Relaxed surfaces of HfTi3Mg4N8 (P2/m)

Miller indices refer to the conventional cell with roughly a = 10.6 Å, b = 3.1 Å, c = 5.3 Å, beta = 109.4°. A slab's termination, or an adsorbate's site, needn't be the most stable one. Unless it was free, the lattice is the bulk crystal's, which may come from another functional.

A (211) slab with CO added as an adsorbate (1 C, 4 Hf, 16 Mg, 32 N, 1 O and 12 Ti atoms), relaxed in r2SCAN+rVV10 with the first 32 atoms held:
66
Lattice="6.1239 0 0 0.0089 12.1939 0 0 0 21.6309" pbc="T T F"
N 4.523 10.749 6.222
Mg 6.102 0.014 6.305
N 4.482 1.536 6.328
Mg 6.098 3.027 6.335
N 4.485 4.531 6.293
Mg 0.008 6.062 6.29
N 4.532 7.543 6.263
N 1.619 7.569 6.285
Mg 6.105 9.149 6.277
Hf 3.121 9.155 6.296
N 1.634 1.521 6.436
N 1.637 4.518 6.446
N 1.587 10.716 6.406
Ti 3.164 0.057 6.492
Ti 3.135 3.035 6.509
Ti 3.205 6.04 6.469
N 3.024 0.008 8.415
Ti 1.469 1.506 8.432
N 3.021 3.034 8.435
Ti 1.481 4.504 8.406
N 3.068 6.052 8.409
Hf 1.521 7.62 8.424
N 3.047 9.185 8.382
Ti 1.459 10.689 8.382
Mg 4.635 1.522 8.541
Mg 4.631 4.535 8.534
N 0.091 6.026 8.526
Mg 4.631 7.632 8.49
N 0.083 9.201 8.516
Mg 4.631 10.676 8.493
N 0.113 0.014 8.552
N 0.123 3.022 8.559
Ti 0.137 0.043 10.636
N 1.493 1.456 10.596
N 1.537 4.519 10.632
N 1.516 7.674 10.6
Mg 3.098 9.158 10.574
N 1.489 10.667 10.558
Mg 3.115 12.179 10.595
N 4.724 1.48 10.738
Mg 3.092 3.008 10.671
Mg 3.118 6.043 10.65
Hf 0.097 6.068 10.679
N 4.667 7.643 10.704
Ti 0.136 9.211 10.682
N 4.711 10.637 10.682
Ti 0.037 3.032 10.835
N 4.691 4.501 10.806
Ti 4.533 7.689 12.628
Ti 4.608 10.59 12.598
N 0.063 3.025 12.721
N 6.088 9.187 12.677
N 6.112 12.144 12.741
Ti 4.646 1.236 12.766
Mg 1.574 1.44 12.81
Mg 1.607 7.665 12.828
N 3.237 9.171 12.813
Mg 1.627 10.665 12.787
N 3.25 12.132 12.808
Mg 1.633 4.629 12.853
N 0.014 6.179 12.873
N 3.226 6.198 12.855
N 3.046 2.991 12.955
Hf 4.707 4.705 13.015
C 3.793 2.71 14.043
O 4.12 3.691 14.826

A (211) slab with CO added as an adsorbate (1 C, 4 Hf, 16 Mg, 32 N, 1 O and 12 Ti atoms), relaxed in r2SCAN+rVV10 with the first 32 atoms held:
66
Lattice="6.1239 0 0 0.0089 12.1939 0 0 0 21.6309" pbc="T T F"
N 4.523 10.749 6.222
Mg 6.102 0.014 6.305
N 4.482 1.536 6.328
Mg 6.098 3.027 6.335
N 4.485 4.531 6.293
Mg 0.008 6.062 6.29
N 4.532 7.543 6.263
N 1.619 7.569 6.285
Mg 6.105 9.149 6.277
Hf 3.121 9.155 6.296
N 1.634 1.521 6.436
N 1.637 4.518 6.446
N 1.587 10.716 6.406
Ti 3.164 0.057 6.492
Ti 3.135 3.035 6.509
Ti 3.205 6.04 6.469
N 3.024 0.008 8.415
Ti 1.469 1.506 8.432
N 3.021 3.034 8.435
Ti 1.481 4.504 8.406
N 3.068 6.052 8.409
Hf 1.521 7.62 8.424
N 3.047 9.185 8.382
Ti 1.459 10.689 8.382
Mg 4.635 1.522 8.541
Mg 4.631 4.535 8.534
N 0.091 6.026 8.526
Mg 4.631 7.632 8.49
N 0.083 9.201 8.516
Mg 4.631 10.676 8.493
N 0.113 0.014 8.552
N 0.123 3.022 8.559
N 1.493 1.486 10.575
Mg 3.117 3.037 10.636
N 1.531 4.501 10.626
N 1.503 7.687 10.59
Mg 3.09 9.181 10.589
N 1.49 10.681 10.576
Mg 3.105 12.19 10.587
N 4.703 1.519 10.716
Hf 0.063 6.046 10.684
Mg 3.102 6.077 10.686
N 4.67 7.67 10.733
Ti 0.143 9.133 10.74
N 4.714 10.697 10.694
Ti 0.16 12.164 10.66
Ti 0.128 3.006 10.751
N 4.703 4.522 10.758
Ti 4.591 1.471 12.63
Ti 4.634 10.745 12.609
N 0.025 2.931 12.721
Ti 4.45 7.792 12.678
N 6.055 9.144 12.704
N 6.099 12.147 12.698
Mg 1.634 1.458 12.821
Mg 1.694 4.443 12.833
N 0.17 6.062 12.787
N 3.2 9.168 12.836
Mg 1.63 10.667 12.797
N 3.256 12.158 12.8
N 3.23 2.942 12.923
N 3.261 6.151 12.877
Hf 4.612 4.53 12.966
Mg 1.613 7.638 13.117
C 6.088 5.952 14.14
O 0.609 6.745 14.883

A (211) slab with CO added as an adsorbate (1 C, 4 Hf, 16 Mg, 32 N, 1 O and 12 Ti atoms), relaxed in r2SCAN+rVV10 with the first 32 atoms held:
66
Lattice="6.1239 0 0 0.0089 12.1939 0 0 0 21.6309" pbc="T T F"
N 4.523 10.749 6.222
Mg 6.102 0.014 6.305
N 4.482 1.536 6.328
Mg 6.098 3.027 6.335
N 4.485 4.531 6.293
Mg 0.008 6.062 6.29
N 4.532 7.543 6.263
N 1.619 7.569 6.285
Mg 6.105 9.149 6.277
Hf 3.121 9.155 6.296
N 1.634 1.521 6.436
N 1.637 4.518 6.446
N 1.587 10.716 6.406
Ti 3.164 0.057 6.492
Ti 3.135 3.035 6.509
Ti 3.205 6.04 6.469
N 3.024 0.008 8.415
Ti 1.469 1.506 8.432
N 3.021 3.034 8.435
Ti 1.481 4.504 8.406
N 3.068 6.052 8.409
Hf 1.521 7.62 8.424
N 3.047 9.185 8.382
Ti 1.459 10.689 8.382
Mg 4.635 1.522 8.541
Mg 4.631 4.535 8.534
N 0.091 6.026 8.526
Mg 4.631 7.632 8.49
N 0.083 9.201 8.516
Mg 4.631 10.676 8.493
N 0.113 0.014 8.552
N 0.123 3.022 8.559
N 1.478 1.464 10.601
Mg 3.106 3.009 10.644
N 1.542 4.505 10.61
Mg 3.106 6.051 10.632
N 1.521 7.67 10.602
Mg 3.101 9.142 10.578
N 1.485 10.664 10.557
Mg 3.096 12.173 10.604
Ti 0.097 0.078 10.653
N 4.737 1.475 10.703
Hf 0.1 6.079 10.685
N 4.657 7.614 10.718
Ti 0.144 9.237 10.705
N 4.704 10.638 10.7
Ti 0.129 3.004 10.794
N 4.692 4.499 10.755
Ti 4.553 7.592 12.644
Ti 4.543 10.547 12.618
Ti 4.455 1.442 12.749
N 0.062 3.066 12.714
N 6.084 9.212 12.687
Hf 4.636 4.54 12.841
Mg 1.641 4.581 12.845
N 6.096 6.18 12.839
Mg 1.6 7.654 12.829
N 3.23 9.168 12.821
Mg 1.663 10.663 12.805
N 0.065 12.122 12.763
N 3.251 12.16 12.788
N 3.218 2.974 12.933
N 3.202 6.162 12.867
Mg 1.694 1.558 13.032
C 5.959 0.591 13.946
O 0.746 0.759 14.789

A (211) slab with CO added as an adsorbate (1 C, 4 Hf, 16 Mg, 32 N, 1 O and 12 Ti atoms), relaxed in r2SCAN+rVV10 with the first 32 atoms held:
66
Lattice="6.1239 0 0 0.0089 12.1939 0 0 0 21.6309" pbc="T T F"
N 4.523 10.749 6.222
Mg 6.102 0.014 6.305
N 4.482 1.536 6.328
Mg 6.098 3.027 6.335
N 4.485 4.531 6.293
Mg 0.008 6.062 6.29
N 4.532 7.543 6.263
N 1.619 7.569 6.285
Mg 6.105 9.149 6.277
Hf 3.121 9.155 6.296
N 1.634 1.521 6.436
N 1.637 4.518 6.446
N 1.587 10.716 6.406
Ti 3.164 0.057 6.492
Ti 3.135 3.035 6.509
Ti 3.205 6.04 6.469
N 3.024 0.008 8.415
Ti 1.469 1.506 8.432
N 3.021 3.034 8.435
Ti 1.481 4.504 8.406
N 3.068 6.052 8.409
Hf 1.521 7.62 8.424
N 3.047 9.185 8.382
Ti 1.459 10.689 8.382
Mg 4.635 1.522 8.541
Mg 4.631 4.535 8.534
N 0.091 6.026 8.526
Mg 4.631 7.632 8.49
N 0.083 9.201 8.516
Mg 4.631 10.676 8.493
N 0.113 0.014 8.552
N 0.123 3.022 8.559
N 1.489 1.488 10.571
Mg 3.095 3.027 10.621
N 1.521 4.497 10.613
N 1.514 7.665 10.629
Mg 3.105 9.148 10.641
N 1.492 10.697 10.569
Ti 0.18 12.16 10.635
Mg 3.107 12.177 10.589
N 4.696 1.52 10.703
Ti 0.14 3 10.732
N 4.69 4.51 10.74
Hf 0.083 6.072 10.686
Mg 3.109 6.101 10.666
N 4.691 7.664 10.715
N 4.723 10.692 10.706
Ti 0.085 9.12 10.76
Ti 4.555 1.472 12.614
Ti 4.705 10.774 12.608
N 0.013 2.966 12.719
N 6.069 9.186 12.685
N 6.1 12.172 12.706
Mg 1.617 1.482 12.82
Mg 1.62 4.527 12.844
Hf 4.588 4.505 12.824
N 3.209 6.121 12.837
Ti 4.651 7.521 12.806
N 3.15 9.27 12.827
Mg 1.588 10.7 12.824
N 3.264 12.168 12.796
N 3.194 2.939 12.893
N 6.095 6.109 12.885
Mg 1.497 7.587 13.037
C 3.307 8.608 14.002
O 2.349 8.475 14.815

A (211) slab with CO added as an adsorbate (1 C, 4 Hf, 16 Mg, 32 N, 1 O and 12 Ti atoms), relaxed in r2SCAN+rVV10 with the first 32 atoms held:
66
Lattice="6.1239 0 0 0.0089 12.1939 0 0 0 21.6309" pbc="T T F"
N 4.523 10.749 6.222
Mg 6.102 0.014 6.305
N 4.482 1.536 6.328
Mg 6.098 3.027 6.335
N 4.485 4.531 6.293
Mg 0.008 6.062 6.29
N 4.532 7.543 6.263
N 1.619 7.569 6.285
Mg 6.105 9.149 6.277
Hf 3.121 9.155 6.296
N 1.634 1.521 6.436
N 1.637 4.518 6.446
N 1.587 10.716 6.406
Ti 3.164 0.057 6.492
Ti 3.135 3.035 6.509
Ti 3.205 6.04 6.469
N 3.024 0.008 8.415
Ti 1.469 1.506 8.432
N 3.021 3.034 8.435
Ti 1.481 4.504 8.406
N 3.068 6.052 8.409
Hf 1.521 7.62 8.424
N 3.047 9.185 8.382
Ti 1.459 10.689 8.382
Mg 4.635 1.522 8.541
Mg 4.631 4.535 8.534
N 0.091 6.026 8.526
Mg 4.631 7.632 8.49
N 0.083 9.201 8.516
Mg 4.631 10.676 8.493
N 0.113 0.014 8.552
N 0.123 3.022 8.559
N 1.491 1.485 10.578
Mg 3.106 3.024 10.641
N 1.53 4.499 10.622
Mg 3.108 6.054 10.642
N 1.521 7.671 10.605
Mg 3.106 9.16 10.595
N 1.491 10.674 10.572
Mg 3.103 12.175 10.588
Ti 0.143 0.012 10.69
N 4.704 1.491 10.718
N 4.706 4.503 10.731
Hf 0.078 6.066 10.711
N 4.664 7.64 10.725
Ti 0.14 9.199 10.717
N 4.714 10.659 10.693
Ti 0.128 3.032 10.753
Ti 4.569 1.43 12.638
Ti 4.606 10.659 12.615
N 0.029 2.982 12.729
Ti 4.54 7.667 12.654
N 6.098 9.185 12.683
N 6.101 12.182 12.697
Mg 1.625 1.494 12.819
Mg 1.632 4.547 12.846
Mg 1.609 7.642 12.834
N 3.253 9.169 12.837
Mg 1.639 10.676 12.795
N 3.254 12.164 12.802
N 3.21 2.953 12.91
Hf 4.607 4.527 12.894
N 0.007 6.153 12.852
N 3.209 6.153 12.878
C 5.012 5.092 15.23
O 5.26 5.567 16.226

A (211) slab (4 Hf, 16 Mg, 32 N and 12 Ti atoms), relaxed in r2SCAN+rVV10 with the first 32 atoms held:
64
Lattice="6.1239 0 0 0.0089 12.1939 0 0 0 21.6309" pbc="T T F"
N 4.523 10.749 6.222
Mg 6.102 0.014 6.305
N 4.482 1.536 6.328
Mg 6.098 3.027 6.335
N 4.485 4.531 6.293
Mg 0.008 6.062 6.29
N 4.532 7.543 6.263
N 1.619 7.569 6.285
Mg 6.105 9.149 6.277
Hf 3.121 9.155 6.296
N 1.634 1.521 6.436
N 1.637 4.518 6.446
N 1.587 10.716 6.406
Ti 3.164 0.057 6.492
Ti 3.135 3.035 6.509
Ti 3.205 6.04 6.469
N 3.024 0.008 8.415
Ti 1.469 1.506 8.432
N 3.021 3.034 8.435
Ti 1.481 4.504 8.406
N 3.068 6.052 8.409
Hf 1.521 7.62 8.424
N 3.047 9.185 8.382
Ti 1.459 10.689 8.382
Mg 4.635 1.522 8.541
Mg 4.631 4.535 8.534
N 0.091 6.026 8.526
Mg 4.631 7.632 8.49
N 0.083 9.201 8.516
Mg 4.631 10.676 8.493
N 0.113 0.014 8.552
N 0.123 3.022 8.559
N 1.494 1.49 10.58
Mg 3.108 3.019 10.641
N 1.532 4.498 10.615
Mg 3.108 6.065 10.641
N 1.524 7.672 10.606
Mg 3.108 9.161 10.598
N 1.491 10.676 10.573
Mg 3.104 12.174 10.591
Ti 0.137 0.004 10.701
N 4.706 1.492 10.717
N 4.693 4.51 10.748
Hf 0.094 6.08 10.707
N 4.668 7.641 10.723
Ti 0.134 9.199 10.725
N 4.717 10.659 10.697
Ti 0.156 3.014 10.75
Ti 4.565 1.436 12.64
Ti 4.603 10.651 12.624
N 0.033 2.991 12.725
Ti 4.533 7.647 12.663
N 6.103 9.187 12.685
N 6.105 12.185 12.696
Mg 1.629 1.494 12.827
Hf 4.618 4.536 12.836
N 6.116 6.138 12.846
Mg 1.606 7.64 12.841
N 3.254 9.17 12.84
Mg 1.641 10.675 12.797
N 3.256 12.164 12.804
N 3.217 2.951 12.911
Mg 1.634 4.552 12.855
N 3.206 6.156 12.868

A (211) slab (4 Hf, 16 Mg, 32 N and 12 Ti atoms), relaxed in HSE06+D4 with the first 32 atoms held:
64
Lattice="6.1239 0 0 0.0089 12.1939 0 0 0 21.6309" pbc="T T F"
N 4.523 10.749 6.222
Mg 6.102 0.014 6.305
N 4.482 1.536 6.328
Mg 6.098 3.027 6.335
N 4.485 4.531 6.293
Mg 0.008 6.062 6.29
N 4.532 7.543 6.263
N 1.619 7.569 6.285
Mg 6.105 9.149 6.277
Hf 3.121 9.155 6.296
N 1.634 1.521 6.436
N 1.637 4.518 6.446
N 1.587 10.716 6.406
Ti 3.164 0.057 6.492
Ti 3.135 3.035 6.509
Ti 3.205 6.04 6.469
N 3.024 0.008 8.415
Ti 1.469 1.506 8.432
N 3.021 3.034 8.435
Ti 1.481 4.504 8.406
N 3.068 6.052 8.409
Hf 1.521 7.62 8.424
N 3.047 9.185 8.382
Ti 1.459 10.689 8.382
Mg 4.635 1.522 8.541
Mg 4.631 4.535 8.534
N 0.091 6.026 8.526
Mg 4.631 7.632 8.49
N 0.083 9.201 8.516
Mg 4.631 10.676 8.493
N 0.113 0.014 8.552
N 0.123 3.022 8.559
N 1.482 1.488 10.546
N 1.481 10.678 10.539
Mg 3.109 3.021 10.614
N 1.527 4.492 10.583
Mg 3.111 6.062 10.615
N 1.515 7.679 10.589
Mg 3.107 9.163 10.571
Mg 3.104 12.175 10.561
Ti 0.137 0.001 10.664
N 4.716 1.493 10.691
Ti 0.15 3.012 10.719
N 4.703 4.506 10.723
Hf 0.093 6.078 10.688
N 4.675 7.649 10.701
Ti 0.131 9.196 10.697
N 4.729 10.662 10.671
Ti 4.568 1.436 12.59
Ti 4.526 7.659 12.618
N 6.093 9.189 12.637
Ti 4.612 10.662 12.573
N 6.095 12.179 12.648
N 0.026 2.979 12.676
Mg 1.65 10.675 12.741
Mg 1.634 1.491 12.77
Mg 1.639 4.545 12.801
Hf 4.62 4.538 12.803
N 6.111 6.135 12.818
N 3.214 6.162 12.823
Mg 1.606 7.638 12.794
N 3.267 9.17 12.793
N 3.269 12.162 12.752
N 3.224 2.942 12.865

A (211) slab with CO added as an adsorbate (1 C, 4 Hf, 16 Mg, 32 N, 1 O and 12 Ti atoms), relaxed in HSE06+D4 with the first 32 atoms held:
66
Lattice="6.1239 0 0 0.0089 12.1939 0 0 0 21.6309" pbc="T T F"
N 4.523 10.749 6.222
Mg 6.102 0.014 6.305
N 4.482 1.536 6.328
Mg 6.098 3.027 6.335
N 4.485 4.531 6.293
Mg 0.008 6.062 6.29
N 4.532 7.543 6.263
N 1.619 7.569 6.285
Mg 6.105 9.149 6.277
Hf 3.121 9.155 6.296
N 1.634 1.521 6.436
N 1.637 4.518 6.446
N 1.587 10.716 6.406
Ti 3.164 0.057 6.492
Ti 3.135 3.035 6.509
Ti 3.205 6.04 6.469
N 3.024 0.008 8.415
Ti 1.469 1.506 8.432
N 3.021 3.034 8.435
Ti 1.481 4.504 8.406
N 3.068 6.052 8.409
Hf 1.521 7.62 8.424
N 3.047 9.185 8.382
Ti 1.459 10.689 8.382
Mg 4.635 1.522 8.541
Mg 4.631 4.535 8.534
N 0.091 6.026 8.526
Mg 4.631 7.632 8.49
N 0.083 9.201 8.516
Mg 4.631 10.676 8.493
N 0.113 0.014 8.552
N 0.123 3.022 8.559
Mg 3.097 9.161 10.547
N 1.477 10.668 10.525
Ti 0.136 0.045 10.606
N 1.483 1.45 10.561
Mg 3.09 3.008 10.643
N 1.534 4.518 10.597
Mg 3.121 6.038 10.623
N 1.504 7.683 10.582
Mg 3.114 12.18 10.566
N 4.735 1.477 10.713
Hf 0.096 6.068 10.66
N 4.672 7.647 10.682
Ti 0.132 9.211 10.651
N 4.722 10.636 10.657
Ti 0.027 3.032 10.807
N 4.698 4.496 10.78
Ti 4.615 10.587 12.55
Ti 4.527 7.693 12.583
N 6.076 9.194 12.631
Ti 4.642 1.225 12.716
N 0.063 3.026 12.671
Mg 1.632 10.67 12.731
N 6.102 12.146 12.691
Mg 1.569 1.442 12.756
Mg 1.636 4.625 12.803
N 0.006 6.185 12.84
N 3.233 6.208 12.813
Mg 1.609 7.668 12.779
N 3.249 9.174 12.765
N 3.26 12.131 12.759
N 3.048 2.986 12.905
Hf 4.706 4.705 12.978
C 3.796 2.698 13.981
O 4.114 3.664 14.773
